Relaxed point defects in BiTa7O19 (P-6c2)

Each is one defect in a periodic cell, named by the atoms that it adds and removes. Nearby atoms may have rearranged, and its site needn't be the most stable one. Unless it was free, the lattice is the bulk crystal's, which may come from another functional.

Zr in place of one Ta atom (Bi6O114Ta41Zr, charge +1), loosely relaxed in r2SCAN:
162
Lattice="9.3391 5.392 0 0 10.7839 0 0 0 20.0553" pbc="T T T"
Ta 6.238 3.609 0.014
Ta 9.337 8.96 0.004
O 8.75 7.416 1.049
O 5.193 4.878 1.133
O 2.501 7.463 1.128
O 1.591 3.825 1.153
O 4.711 9.226 1.153
O 8.301 10.233 1.173
O 2.09 10.26 1.163
O 5.686 12.845 1.18
O 7.863 14.658 1.162
O 3.064 5.338 2.627
O 0.019 10.7 2.698
O 6.297 10.592 2.797
O 6.687 6.396 2.994
O 6.684 7.895 2.989
O 1.631 1.831 3.061
O 3.948 3.184 3.13
Ta 1.954 3.764 3.144
Ta 4.969 5.201 3.133
O 0.81 5.858 3.058
Ta 2.304 7.169 3.144
O 4.416 7.161 3.101
O 0.758 8.369 3.083
Ta 4.99 9.099 3.136
Ta 2.046 10.708 3.11
Ta 8.294 10.724 3.13
O 3.948 11.277 3.054
Ta 5.408 12.609 3.135
O 7.698 12.577 3.053
Ta 8.325 14.426 3.126
Zr 8.672 7.15 3.167
O 6.315 3.776 3.298
O 3.068 9.032 3.374
O 9.284 9.027 3.351
O 2.042 4.046 5.01
O 4.782 5.187 5.015
O 2.437 6.952 5.023
O 5.21 9.372 4.997
O 1.699 10.592 4.983
O 7.957 10.562 5.004
O 5.637 12.412 4.995
O 8.314 14.833 4.987
O 8.715 6.916 5.119
O 6.227 3.605 6.665
O 3.11 8.992 6.654
O 9.337 8.984 6.716
O 3.893 3.141 6.939
Ta 1.987 3.73 6.925
Ta 5.093 5.246 6.919
Ta 2.242 7.204 6.916
Ta 8.425 7.197 6.937
O 0.769 8.538 6.941
Ta 5.094 9.141 6.909
Ta 1.997 10.65 6.889
Ta 8.238 10.659 6.904
O 3.908 11.237 6.903
Ta 5.371 12.593 6.903
O 7.799 12.6 6.944
Ta 8.214 14.544 6.894
O 1.625 1.799 6.972
O 6.978 5.843 6.98
O 0.764 5.876 6.965
O 4.663 7.19 6.963
O 6.965 8.511 6.969
O 6.236 10.79 7.328
O 0.003 0.007 7.377
O 3.098 5.39 7.355
O 1.624 3.855 8.896
O 5.186 4.864 8.895
O 2.525 7.47 8.894
O 8.76 7.452 8.927
O 4.733 9.257 8.884
O 2.102 10.272 8.877
O 8.309 10.266 8.892
O 5.644 12.854 8.876
O 7.842 14.637 8.88
Bi 0.013 0.013 10.024
Ta 0.004 3.604 10.04
Ta 3.118 8.998 10.032
Ta 6.235 14.381 10.031
Bi 3.121 5.397 10.065
Bi 6.239 10.786 10.056
O 0.597 2.071 11.174
O 4.611 3.855 11.168
O 1.041 4.872 11.173
O 7.265 4.875 11.159
O 3.709 7.46 11.165
O 1.507 9.253 11.166
O 7.721 9.256 11.17
O 4.159 10.263 11.169
O 6.812 12.849 11.164
O 0.008 0.006 12.698
O 3.12 5.396 12.694
O 6.235 10.789 12.696
O 2.354 3.135 13.117
Ta 7.352 5.251 13.15
O 5.469 5.872 13.1
O 1.546 7.193 13.104
O 7.765 7.194 13.103
O 5.458 8.533 13.113
O 2.362 11.262 13.107
O 8.581 11.263 13.113
O 4.667 12.584 13.114
O 8.572 13.921 13.102
Ta 0.886 1.802 13.157
Ta 4.242 3.732 13.161
Ta 1.123 5.251 13.168
Ta 3.993 7.196 13.156
Ta 1.125 9.125 13.155
Ta 7.354 9.124 13.164
Ta 4.241 10.638 13.164
Ta 7.102 12.587 13.165
O 0.008 3.599 13.378
O 6.236 3.603 13.371
O 3.119 8.991 13.378
O 0.629 1.563 15.035
O 4.171 4.064 15.043
O 1.452 5.164 15.044
O 7.667 5.166 15.038
O 3.752 6.953 15.039
O 1.043 9.447 15.04
O 7.268 9.457 15.044
O 4.567 10.553 15.044
O 6.87 12.357 15.048
O 0.006 3.596 16.704
O 3.119 8.985 16.709
O 6.237 14.383 16.721
Ta 0.896 1.802 16.903
Ta 4.246 3.727 16.913
Ta 1.115 5.248 16.917
Ta 7.353 5.247 16.903
Ta 3.996 7.19 16.906
Ta 1.124 9.118 16.91
Ta 7.355 9.117 16.912
Ta 4.238 10.631 16.914
Ta 7.1 12.585 16.923
O 2.358 3.131 16.956
O 5.468 5.863 16.977
O 1.543 7.189 16.976
O 7.76 7.192 16.983
O 5.456 8.529 16.971
O 2.364 11.258 16.971
O 8.578 11.26 16.982
O 4.671 12.58 16.977
O 8.57 13.919 16.984
O 0.007 0.005 17.388
O 3.12 5.392 17.404
O 6.233 10.783 17.409
O 0.611 2.072 18.885
O 4.616 3.85 18.922
O 1.044 4.858 18.91
O 7.265 4.874 18.928
O 3.705 7.442 18.916
O 1.507 9.248 18.908
O 7.713 9.262 18.921
O 4.159 10.246 18.92
O 6.806 12.846 18.932
Bi 3.109 5.391 19.955
Bi 9.319 5.415 19.974
Ta 3.094 8.969 20.049
Bi 6.23 10.756 19.974

Zr in place of one Ta atom (Bi6O114Ta41Zr, charge +3), loosely relaxed in r2SCAN:
162
Lattice="9.3391 5.392 0 0 10.7839 0 0 0 20.0553" pbc="T T T"
Bi 3.44 5.567 0.012
Ta 3.131 9.046 -0.002
Ta 6.255 14.325 0.017
Zr 9.02 8.81 0.224
O 1.829 3.717 0.759
O 8.369 7.093 1.067
O 2.648 7.563 1.14
O 4.873 9.414 1.117
O 2.125 10.304 1.136
O 7.886 10.477 1.071
O 5.628 12.664 1.1
O 5.323 4.814 1.161
O 7.851 14.54 1.154
O 9.272 9.001 2.548
O 3.099 5.435 2.558
O 0.034 10.716 2.713
O 6.124 10.768 2.921
O 1.432 1.887 2.995
O 3.872 3.258 3.036
O 4.758 7.14 3.03
O 0.692 8.358 3.039
Ta 1.933 3.843 3.1
O 0.792 5.722 3.07
Ta 8.472 7.121 3.105
Ta 2.201 7.218 3.118
O 7.033 8.507 3.138
Ta 8.138 10.639 3.139
Ta 2.034 10.732 3.115
O 3.763 11.473 3.088
O 7.761 12.538 3.113
Ta 5.082 5.185 3.175
O 7.027 5.767 3.172
Ta 5.136 9.033 3.183
Ta 5.34 12.585 3.202
Ta 8.207 14.512 3.151
O 3.127 9.024 3.279
O 6.221 14.336 3.334
O 1.914 3.966 4.934
O 4.759 5.128 5.025
O 2.492 6.972 4.967
O 8.738 7.1 4.974
O 5.16 9.394 5.022
O 8.026 10.434 4.993
O 1.696 10.56 4.98
O 8.306 14.795 5.024
O 5.535 12.378 5.054
O 3.127 8.975 6.667
O 9.326 8.984 6.744
O 6.218 14.353 6.713
O 1.513 1.78 6.927
O 3.807 3.076 6.935
Ta 1.953 3.742 6.923
Ta 5.15 5.264 6.91
O 0.81 5.822 6.922
O 7.002 5.869 6.883
Ta 2.277 7.182 6.878
Ta 8.493 7.186 6.885
O 0.807 8.532 6.939
Ta 5.12 9.125 6.921
Ta 1.968 10.604 6.875
Ta 8.23 10.645 6.922
Ta 5.267 12.583 6.942
O 7.889 12.563 6.936
Ta 8.223 14.482 6.905
O 4.675 7.182 6.956
O 6.99 8.502 6.959
O 3.851 11.222 6.978
O 3.126 5.369 7.317
O 6.227 10.798 7.325
O 9.32 16.157 7.341
O 1.622 3.817 8.877
O 5.198 4.878 8.882
O 2.544 7.448 8.87
O 8.737 7.436 8.888
O 4.742 9.242 8.895
O 2.064 10.242 8.882
O 8.307 10.262 8.885
O 5.627 12.848 8.896
O 7.851 14.641 8.892
Bi 3.157 5.409 10.007
Ta 9.324 8.947 10.012
Ta 3.113 8.988 10.003
Bi 0.013 10.773 10.017
Bi 6.24 10.777 10.046
Ta 6.234 14.373 10.035
O 1.023 4.899 11.108
O 3.704 7.457 11.15
O 0.583 2.082 11.183
O 4.63 3.873 11.171
O 7.272 4.865 11.173
O 7.713 9.229 11.157
O 1.499 9.252 11.167
O 4.143 10.276 11.15
O 6.824 12.852 11.157
O 3.115 5.421 12.676
O 0.023 10.794 12.737
O 6.213 10.784 12.703
Ta 1.105 5.236 13.027
O 8.569 11.264 13.038
O 2.327 3.203 13.109
Ta 7.355 5.246 13.138
O 5.453 5.839 13.1
O 1.527 7.18 13.095
Ta 3.999 7.213 13.137
O 7.784 7.187 13.122
O 5.484 8.487 13.114
Ta 1.105 9.084 13.124
Ta 4.192 10.696 13.11
O 2.376 11.362 13.107
O 4.692 12.624 13.092
Ta 7.081 12.585 13.144
O 8.559 13.923 13.085
Ta 0.856 1.823 13.187
Ta 4.244 3.78 13.167
Ta 7.34 9.126 13.152
O 3.118 9.011 13.346
O 9.335 9.014 13.341
O 6.238 3.602 13.418
O 7.66 5.136 15.045
O 1.365 5.195 15.011
O 3.753 6.947 15.027
O 1.097 9.469 15.013
O 4.532 10.619 15.002
O 0.612 1.702 15.095
O 4.131 4.071 15.07
O 7.343 9.41 15.057
O 7.022 12.333 15.054
O 3.219 9.059 16.744
Ta 1.208 5.22 16.796
Ta 4.213 10.8 16.835
O 6.24 14.261 16.771
Ta 4.248 3.802 16.946
Ta 7.359 5.138 16.887
O 1.714 7.229 16.931
Ta 3.916 7.179 16.897
O 5.491 8.334 16.902
Ta 7.225 9.014 16.905
Ta 1.225 9.23 16.871
Ta 7.307 12.544 16.9
Ta 0.77 1.855 16.997
O 2.236 3.283 17.003
O 5.404 5.727 16.987
O 7.819 7.134 16.986
O 9.263 9.098 17.031
O 2.256 11.233 16.976
O 4.412 12.658 16.99
O 8.627 14.007 16.952
O 6.235 10.808 17.171
O 8.814 11.434 17.201
O 9.334 5.388 17.41
O 3.075 5.407 17.564
O 7.278 4.733 18.917
O 3.857 7.553 18.934
O 1.626 9.252 18.888
O 4.297 10.4 18.922
O 6.786 12.646 18.93
O 0.472 2.004 18.976
O 4.662 3.829 18.952
O 7.37 9.309 18.967
O 1.206 4.878 20.004
Bi 6.141 10.826 20.007
Bi 9.291 16.121 20.015

Zr in place of one Ta atom (Bi6O114Ta41Zr, atomic moments summing to 0.9 μB), loosely relaxed in r2SCAN:
162
Lattice="9.3391 5.392 0 0 10.7839 0 0 0 20.0553" pbc="T T T"
Ta 6.218 3.599 0.011
Bi 3.077 5.366 0.004
Bi 6.231 10.784 0.037
O 1.723 3.858 1.132
O 2.536 7.481 1.127
O 4.764 9.291 1.121
O 2.084 10.292 1.14
O 8.184 10.36 1.133
O 5.652 12.799 1.14
O 5.217 4.815 1.16
O 8.702 7.336 1.154
O 7.833 14.605 1.171
O 3.12 5.404 2.65
O 6.21 10.776 2.729
O 0.009 10.763 2.757
O 1.718 1.834 3.049
O 0.706 8.349 3.048
O 3.95 3.194 3.115
Ta 1.996 3.774 3.123
O 0.789 5.77 3.079
O 6.901 5.924 3.078
Ta 2.264 7.177 3.146
O 4.621 7.209 3.092
Ta 8.357 7.161 3.098
O 6.971 8.569 3.09
Ta 2.035 10.743 3.111
O 3.942 11.237 3.105
O 7.732 12.535 3.128
Ta 8.272 14.453 3.121
Ta 5.074 5.214 3.167
O 9.337 8.927 3.248
Ta 5.044 9.166 3.166
Ta 8.204 10.577 3.151
Ta 5.43 12.601 3.186
O 3.059 9.01 3.314
O 6.269 14.394 3.371
O 2.057 4.05 5.016
O 4.792 5.169 5.042
O 2.466 6.964 5.018
O 8.7 6.982 4.99
O 5.168 9.444 5.032
O 7.915 10.523 5.033
O 1.7 10.556 4.993
O 8.303 14.825 5.009
O 5.588 12.348 5.054
O 0.012 3.612 6.699
O 6.196 3.595 6.7
O 3.121 8.959 6.686
O 1.515 1.773 6.927
Ta 1.998 3.72 6.899
Ta 5.149 5.305 6.922
O 7.026 5.859 6.931
Ta 2.224 7.184 6.91
Ta 8.517 7.205 6.863
O 7.015 8.54 6.95
O 0.78 8.553 6.941
Ta 5.114 9.148 6.92
Ta 1.978 10.595 6.871
Ta 8.217 10.649 6.913
Ta 5.321 12.579 6.931
O 7.811 12.59 6.95
Ta 8.192 14.527 6.876
O 3.819 3.029 6.973
O 0.756 5.883 6.962
O 4.731 7.207 6.977
O 3.88 11.198 6.96
O 3.124 5.381 7.334
O 6.226 10.794 7.39
O 9.33 16.166 7.355
O 1.622 3.846 8.885
O 5.197 4.876 8.886
O 8.758 7.448 8.888
O 2.52 7.451 8.886
O 4.732 9.232 8.901
O 2.07 10.257 8.888
O 8.316 10.266 8.899
O 5.63 12.855 8.9
O 7.841 14.648 8.887
Bi 3.103 5.381 10.035
Bi 9.338 5.4 9.977
Ta 3.109 8.999 10.026
Ta 9.332 8.977 10.031
Bi 6.238 10.778 10.042
Ta 6.238 14.375 10.034
O 7.706 9.226 11.148
O 4.13 10.277 11.149
O 6.833 12.848 11.147
O 0.592 2.05 11.175
O 4.612 3.852 11.153
O 1.028 4.86 11.156
O 7.267 4.882 11.171
O 3.687 7.466 11.156
O 1.477 9.243 11.17
O 3.112 5.398 12.677
O 6.222 10.783 12.65
O 0.005 10.784 12.756
Ta 0.951 1.784 13.143
O 2.354 3.2 13.114
Ta 7.319 5.329 13.136
O 5.403 5.843 13.099
O 1.568 7.142 13.111
O 7.642 7.218 13.08
O 5.404 8.582 13.121
Ta 1.056 9.042 13.125
O 8.538 11.166 13.114
O 2.446 11.377 13.084
O 4.743 12.605 13.109
O 8.595 13.793 13.068
Ta 4.284 3.778 13.158
Ta 1.129 5.177 13.168
Ta 3.934 7.223 13.15
Ta 7.354 9.163 13.166
Ta 4.252 10.625 13.155
Ta 7.058 12.567 13.162
O 9.337 8.938 13.337
O 3.066 9.02 13.35
O 6.271 3.622 13.353
O 0.619 1.616 15.027
O 4.167 4.046 15.042
O 1.408 5.136 15.05
O 7.637 5.156 15.021
O 3.743 6.961 15.027
O 1.043 9.435 15.004
O 7.284 9.415 15.05
O 4.542 10.586 15.03
O 6.899 12.363 15.043
O 3.172 9.022 16.69
O 6.22 14.31 16.733
Ta 0.809 1.827 16.914
Ta 4.232 3.762 16.927
Ta 7.353 5.164 16.895
Ta 1.15 5.251 16.948
O 1.645 7.225 16.944
Ta 3.939 7.172 16.911
Ta 7.257 9.036 16.931
O 9.276 9.034 16.853
Ta 1.184 9.191 16.878
Ta 4.208 10.725 16.907
O 2.279 11.218 16.93
Ta 7.197 12.563 16.921
O 2.281 3.192 16.962
O 5.437 5.777 16.963
O 7.798 7.139 16.977
O 5.475 8.389 16.968
O 8.695 11.404 17.001
O 4.491 12.611 17.003
O 8.582 13.992 16.964
O 6.225 10.797 17.227
O 3.125 5.394 17.411
O 9.333 5.39 17.362
O 0.614 1.965 18.913
O 4.596 3.822 18.935
O 7.255 4.817 18.919
O 1.089 4.996 18.935
O 3.718 7.496 18.906
O 1.558 9.282 18.892
O 7.533 9.314 18.908
O 4.211 10.289 18.898
O 6.801 12.764 18.917
Bi 0.018 0.033 20.035
Zr 0.008 3.599 20.046
Ta 3.113 8.975 20.043

Zr in place of one Ta atom (Bi6O114Ta41Zr, charge +2, atomic moments summing to 0.9 μB), loosely relaxed in r2SCAN:
162
Lattice="9.3391 5.392 0 0 10.7839 0 0 0 20.0553" pbc="T T T"
Bi 6.186 10.817 0.068
O 5.292 4.839 1.132
O 2.597 7.524 1.101
O 4.793 9.299 1.131
O 2.126 10.305 1.102
O 8.168 10.371 1.098
O 5.628 12.793 1.15
O 7.867 14.542 1.119
O 1.145 3.311 1.274
O 9.317 7.774 1.302
O 3.048 5.327 2.531
O 0.018 0.038 2.586
O 6.192 10.756 2.782
O 6.961 8.285 2.919
O 0.828 5.806 3.022
O 4.596 7.087 3.044
O 0.836 8.582 3.046
O 3.746 11.401 3.037
O 3.869 3.22 3.113
Ta 5.067 5.122 3.127
O 7.052 5.726 3.094
Ta 2.3 7.214 3.111
Ta 5.197 8.986 3.13
Ta 8.239 10.748 3.102
O 7.934 12.615 3.087
Ta 8.213 14.58 3.113
Ta 1.975 10.629 3.154
Ta 5.253 12.555 3.161
O 1.481 1.822 3.334
Ta 1.892 3.788 3.273
Ta 8.54 7.159 3.262
O 3.186 9.017 3.296
O 6.231 14.296 3.331
O 9.237 9.036 3.505
O 4.794 5.15 5.01
O 2.455 6.962 4.98
O 5.239 9.356 4.98
O 1.666 10.494 5.017
O 7.877 10.612 5.004
O 5.547 12.336 5.016
O 8.316 14.818 5.01
O 2.086 4.106 5.071
O 8.648 6.91 5.075
O 0.006 3.575 6.664
O 6.209 3.599 6.676
O 3.103 8.956 6.656
Ta 5.112 5.278 6.898
O 0.747 5.866 6.948
Ta 2.224 7.166 6.888
O 4.685 7.197 6.94
Ta 5.076 9.154 6.886
Ta 1.979 10.604 6.899
Ta 8.213 10.627 6.863
O 3.901 11.176 6.928
Ta 5.357 12.579 6.9
Ta 8.208 14.504 6.891
O 1.575 1.763 6.961
O 3.852 3.06 6.968
Ta 1.993 3.685 6.973
O 6.979 5.875 6.983
Ta 8.438 7.205 6.983
O 0.767 8.516 6.964
O 6.992 8.542 6.966
O 7.772 12.58 6.96
O 3.109 5.374 7.353
O 6.221 10.781 7.364
O 9.323 16.164 7.373
O 1.618 3.834 8.905
O 5.177 4.864 8.884
O 2.538 7.451 8.872
O 8.735 7.455 8.921
O 4.74 9.227 8.884
O 2.092 10.249 8.885
O 8.309 10.252 8.889
O 5.623 12.843 8.893
O 7.832 14.636 8.889
Bi 3.142 5.4 10.021
Ta 3.123 8.987 9.999
Bi 6.234 10.792 9.99
Ta 6.225 14.373 10.022
Bi 9.327 16.162 10.028
Ta 9.324 9.014 10.059
O 3.713 7.446 11.149
O 1.49 9.229 11.15
O 0.586 2.071 11.168
O 4.611 3.875 11.168
O 1.023 4.891 11.163
O 7.267 4.872 11.158
O 7.698 9.239 11.165
O 4.144 10.257 11.154
O 6.806 12.847 11.156
O 3.113 5.405 12.708
O 0.009 10.783 12.696
O 6.215 10.788 12.713
Ta 0.862 1.802 13.144
O 2.331 3.164 13.114
Ta 7.35 5.258 13.138
O 5.474 5.882 13.085
O 1.509 7.171 13.113
Ta 4.016 7.208 13.114
O 7.78 7.198 13.108
O 5.476 8.531 13.146
Ta 1.108 9.084 13.104
Ta 4.212 10.655 13.13
O 8.558 11.231 13.084
O 2.357 11.306 13.105
O 4.662 12.597 13.092
Ta 7.089 12.583 13.146
O 8.566 13.905 13.077
Ta 4.234 3.737 13.153
Ta 1.125 5.229 13.152
Ta 7.361 9.151 13.151
O 0.004 3.601 13.304
O 3.11 8.989 13.337
O 6.229 3.607 13.373
O 4.148 4.071 15.04
O 7.675 5.137 15.023
O 3.718 6.944 14.997
O 1.068 9.469 14.995
O 4.513 10.585 15.019
O 6.922 12.364 15.037
O 0.588 1.721 15.062
O 1.31 5.119 15.087
O 7.416 9.427 15.066
O 3.166 9.036 16.732
O 6.226 14.311 16.716
Ta 3.927 7.184 16.841
Ta 1.175 9.2 16.843
Ta 0.807 1.826 16.938
Ta 4.241 3.764 16.915
Ta 7.338 5.182 16.883
O 5.454 5.816 16.936
O 1.669 7.225 16.941
O 7.822 7.165 16.936
O 5.46 8.404 16.865
Ta 7.215 9.043 16.898
Ta 4.21 10.746 16.876
O 2.262 11.235 16.94
Ta 7.224 12.567 16.901
O 8.61 13.975 16.941
O 2.24 3.247 16.96
Ta 1.18 5.262 16.953
O 4.443 12.63 16.997
O 8.713 11.394 17.06
O 6.214 10.818 17.175
O 9.257 9.067 17.307
O 3.148 5.414 17.426
O 9.328 16.168 17.366
O 4.645 3.873 18.903
O 7.283 4.799 18.887
O 3.778 7.489 18.906
O 1.533 9.285 18.902
O 7.283 9.252 18.946
O 4.229 10.307 18.894
O 6.785 12.746 18.903
O 0.606 1.892 18.95
O 1.206 5.119 19.073
Zr 9.228 9.115 19.65
Bi 3.273 5.571 19.954
Ta 3.152 9.04 20.047
Bi 0.133 10.699 19.957
Ta 6.268 14.372 20.044
